Relaxed structures from a DFT study of gaseous TiCp(OH); name: (cyclopentadienyl)(hydroxo)titanium

They can include metastable forms and fragments. An ion may have rearranged or come apart. Learned potentials proposed many of the starting structures.

The neutral form of TiCp(OH) (5 C, 6 H, 1 O and 1 Ti atoms, triplet), relaxed in ωB97X-D3(BJ):
13
pbc="F F F"
Ti -0.348 -0.608 0.987
C -0.48 -0.268 -1.376
C -0.85 0.952 -0.76
C 0.264 1.432 -0.025
C 1.33 0.504 -0.188
C 0.866 -0.55 -1.025
H -1.123 -0.889 -2.001
H -1.828 1.432 -0.828
H 0.299 2.357 0.552
H 2.333 0.6 0.228
H 1.446 -1.412 -1.354
O -0.838 -1.534 2.499
H -1.07 -2.015 3.292

The cation of TiCp(OH) (5 C, 6 H, 1 O and 1 Ti atoms, charge +1, doublet), relaxed in ωB97X-D3(BJ):
13
pbc="F F F"
Ti 0.769 0.248 -0.838
C -1.412 0.305 -0.101
C -0.654 1.062 0.833
C 0.297 0.198 1.436
C 0.129 -1.102 0.881
C -0.932 -1.038 -0.071
H -2.222 0.684 -0.727
H -0.77 2.129 1.037
H 1.033 0.484 2.191
H 0.701 -1.993 1.146
H -1.316 -1.871 -0.663
O 1.875 0.377 -2.204
H 2.503 0.518 -2.919
